Relaxed surfaces of Pb3Y4O12 (P-1)

Miller indices refer to the conventional cell with roughly a = 6.5 Å, b = 6.5 Å, c = 6.6 Å, alpha = 99.4°, beta = 99.6°, gamma = 99.0°. A slab's termination, or an adsorbate's site, needn't be the most stable one. Unless it was free, the lattice is the bulk crystal's, which may come from another functional.

A (1-20) slab (48 O, 12 Pb and 16 Y atoms), relaxed in r2SCAN:
76
Lattice="6.3989 0 0 3.1416 13.1054 0 0 0 26.8654" pbc="T T F"
O 5.348 5.583 7.691
O 2.249 7.451 7.868
O 2.088 3.928 8.05
O 5.147 9.476 7.996
O 8.763 11.045 8.233
O 5.164 12.862 8.233
Y 6.35 7.488 8.439
Pb 6.454 4.047 8.669
Y 6.509 11.111 8.689
O 0.579 1.941 8.759
Y 2.86 1.937 8.816
Y 3.304 5.617 8.836
Pb 3.202 9.083 8.813
Pb 3.179 12.977 8.8
O 4.393 0.226 9.21
O 4.498 3.553 9.416
O 7.363 9.104 9.637
O 4.469 7.389 9.724
O 7.209 5.826 9.75
O 6.205 11.285 10.822
O 2.94 1.921 11.031
O 3.283 9.618 10.971
O 3.387 12.925 10.965
O 3.143 5.321 11.221
O 6.803 3.506 11.408
Y 7.356 13.06 11.545
Y 4.518 3.64 11.714
Pb 7.519 9.524 11.724
Pb 7.537 5.572 11.859
Y 4.109 7.498 11.895
Pb 1.083 1.569 12.055
O 1.862 7.584 12.241
Y 4.358 11.157 12.156
O 5.497 5.763 12.446
O 5.601 9.19 12.612
O 5.326 1.526 12.693
O 8.278 11.309 12.785
O 5.49 13.038 12.91
O 4.177 3.668 13.955
O 1.389 5.398 14.08
O 1.2 2.075 14.173
O 4.066 7.516 14.254
O 4.17 10.944 14.42
O 7.806 9.122 14.624
Y 5.31 5.549 14.71
Pb 5.443 2.032 14.81
Y 5.559 9.209 14.971
Pb 8.53 11.134 15.007
Pb 2.149 7.182 15.141
Y 5.15 13.067 15.151
Y 2.312 3.646 15.32
O 6.122 0.095 15.457
O 6.525 11.386 15.645
O 3.586 1.681 15.835
O 6.281 3.781 15.9
O 6.384 7.089 15.894
O 3.463 5.422 16.044
O 5.198 9.317 17.142
O 8.857 10.88 17.115
O 2.304 7.602 17.228
O 2.028 0.048 17.45
O 2.132 3.376 17.655
Y 3.666 1.664 18.049
Y 6.364 11.089 18.029
O 5.947 1.66 18.107
Pb 6.488 3.73 18.065
Pb 6.465 7.624 18.052
Y 3.159 5.595 18.176
Pb 3.214 12.66 18.196
Y 3.317 9.218 18.427
O 4.504 3.844 18.633
O 7.303 5.662 18.633
O 7.579 12.778 18.816
O 4.52 7.231 18.87
O 7.419 9.256 18.997
O 4.319 11.123 19.175

A (02-1) slab (48 O, 12 Pb and 16 Y atoms), relaxed in r2SCAN:
76
Lattice="6.4962 0 0 3.1189 13.1356 0 0 0 29.201" pbc="T T F"
O 7.061 10.661 7.606
Pb 7.911 12.24 8.543
O 5.737 7.142 8.647
O 3.489 11.769 8.771
O 5.439 1.049 9.012
Y 6.854 9.041 9.049
O 2.25 8.211 9.734
Y 1.013 0.616 9.833
O 6.231 12.976 9.842
Pb 5.594 5.711 10.009
O 2.21 2.445 10.196
Y 3.427 10.144 10.286
O 7.832 10.797 10.32
O 7.592 5.488 10.685
O 5.503 9.497 10.732
Y 4.206 1.8 10.79
O 5.265 3.935 10.994
Pb 2.306 7.06 11.517
O 4.134 12.03 11.502
O 4.468 6.55 11.64
Pb 6.298 11.585 11.551
O 6.533 1.62 11.687
Y 1.259 3.529 11.849
O 4.398 0.032 12.291
O 3.138 9 12.268
O 3.262 2.732 12.789
Y 5.234 8.453 12.831
O 7.301 7.679 12.954
Pb 6.413 0.062 13.094
O 2.383 5.42 13.051
Y 4.464 4.633 13.262
O 6.454 10.402 13.298
O 6.578 4.041 13.837
O 1.931 0.128 13.947
Y 8.504 9.477 14.104
O 5.232 6.529 14.394
O 2.943 11.527 14.387
Pb 3.297 1.616 14.636
Pb 7.391 6.03 14.565
O 5.456 1.117 14.807
O 4.368 9.255 14.814
Y 5.303 11.305 15.097
O 2.261 7.519 15.254
O 4.111 3.605 15.364
Y 6.225 3.013 15.939
O 7.353 10.38 15.903
O 1.809 2.227 16.15
Pb 4.275 7.584 16.107
O 6.507 13.103 16.247
O 7.426 4.914 16.412
Y 8.574 12.328 16.37
O 6.29 7.614 16.91
O 4.173 11.782 16.933
Y 2.933 4.117 17.352
O 4.156 6.026 17.514
O 6.221 1.096 17.561
Pb 7.51 9.197 17.65
Pb 1.886 0.586 17.684
O 3.177 8.752 17.699
O 5.423 3.711 18.207
Y 6.482 5.847 18.411
O 3.096 2.158 18.516
O 8.304 11.285 18.469
O 5.975 9.985 18.881
Y 3.884 10.637 18.915
O 1.982 5.201 19.005
Pb 5.095 1.935 19.192
Y 3.179 7.03 19.368
O 7.576 7.806 19.359
O 5.061 12.57 19.467
O 5.249 6.598 20.189
Y 6.953 11.741 20.152
O 3.822 9.012 20.43
O 4.951 0.504 20.554
Pb 5.896 8.542 20.658
O 6.746 10.121 21.595

A (01-1) slab (72 O, 18 Pb and 24 Y atoms), relaxed in r2SCAN:
114
Lattice="8.5692 0 0 3.4934 12.5139 0 0 0 30.1388" pbc="T T F"
Pb 3.526 12.408 7.534
O 1.176 3.448 8.072
O 3.198 10.256 8.224
O 4.418 1.146 8.442
O 6.083 7.451 8.422
Pb 2.744 2.34 8.597
Pb 4.358 8.616 8.719
O 1.769 0.326 8.833
O 3.406 6.743 9.013
O 8.611 10.13 8.978
O 6.832 3.803 9.052
Y 5.437 5.466 9.274
O 7.58 0.336 9.41
Y 7.2 11.727 9.397
O 4.155 3.686 9.627
O 8.809 6.39 9.749
O 5.898 9.929 9.69
Y 7.643 8.386 9.815
Y 6.002 1.954 9.89
Y 8.781 4.094 9.993
Y 10.432 10.632 10.147
O 7.569 6.052 10.54
O 1.927 2.522 10.658
O 3.545 8.929 10.732
O 8.905 12.19 10.806
Y 0.669 0.737 11.024
Y 2.368 7.032 11.014
O 7.732 2.495 11.337
O 9.407 8.779 11.297
O 4.623 5.755 11.41
O 6.123 12.018 11.513
Pb 3.427 3.726 11.709
O 1.683 5.04 11.754
O 6.428 8.295 11.776
Pb 5.109 10.03 11.755
O 4.797 2.114 11.871
O 3.291 11.357 11.852
Pb 4.524 0.072 12.642
Pb 6.303 6.364 12.649
O 0.541 1.162 13.339
O 2.296 7.407 13.315
O 7.816 10.518 13.344
Pb 7.327 2.513 13.445
O 6.201 4.34 13.364
Pb 9.08 8.804 13.424
O 8.137 6.813 13.728
O 6.362 0.548 13.816
O 3.053 3.701 13.819
O 4.774 9.943 13.836
Y 10.016 5.428 14.085
Y 11.731 11.719 14.104
O 3.618 0.44 14.5
O 5.358 6.705 14.506
O 8.866 3.6 14.617
O 10.581 9.881 14.596
Y 1.926 1.897 14.943
Y 3.681 8.166 14.929
Y 4.78 4.416 15.196
Y 6.519 10.662 15.21
O 6.41 2.714 15.522
O 8.187 8.947 15.543
O 3.088 5.874 15.639
O 4.842 12.123 15.633
Y 7.038 7.108 16.035
Y 5.26 0.886 16.054
O 3.654 2.613 16.32
O 8.914 5.766 16.323
O 5.426 8.885 16.302
O 10.632 12.015 16.411
Pb 7.949 3.801 16.694
Pb 9.689 10.024 16.714
O 9.074 1.974 16.774
O 6.165 5.151 16.8
O 2.384 8.31 16.795
O 7.904 11.421 16.824
Pb 2.182 6.242 17.497
Pb 3.897 12.464 17.49
O 1.909 4.2 18.268
O 6.909 7.47 18.287
O 5.023 1.274 18.385
Pb 3.28 2.588 18.43
Pb 5.091 8.798 18.384
O 3.772 10.533 18.363
O 4.076 6.81 18.626
O 2.084 0.559 18.729
O 7.544 3.819 18.802
O 9.362 10.049 18.842
Y 6.037 5.577 19.115
Y 7.832 11.796 19.125
O 9.864 6.638 19.333
O 6.655 9.898 19.407
O 4.78 3.792 19.48
O 7.706 0.262 19.598
Y 8.337 8.196 19.992
Y 6.495 2.22 20.146
Y 9.274 4.36 20.249
Y 11.126 10.442 20.324
O 4.302 8.899 20.448
O 9.96 12.438 20.39
O 2.551 2.628 20.512
O 7.696 5.978 20.729
Y 3 7.101 20.742
Y 1.27 0.848 20.865
O 8.443 2.511 21.087
O 6.794 12.085 21.126
O 10.158 8.698 21.161
O 4.937 5.988 21.306
Pb 5.842 10.212 21.42
Pb 3.963 3.974 21.542
O 2.288 5.168 21.697
O 4.117 11.376 21.716
O 7.002 8.572 21.914
O 5.53 2.866 22.067
Pb 6.674 6.419 22.605
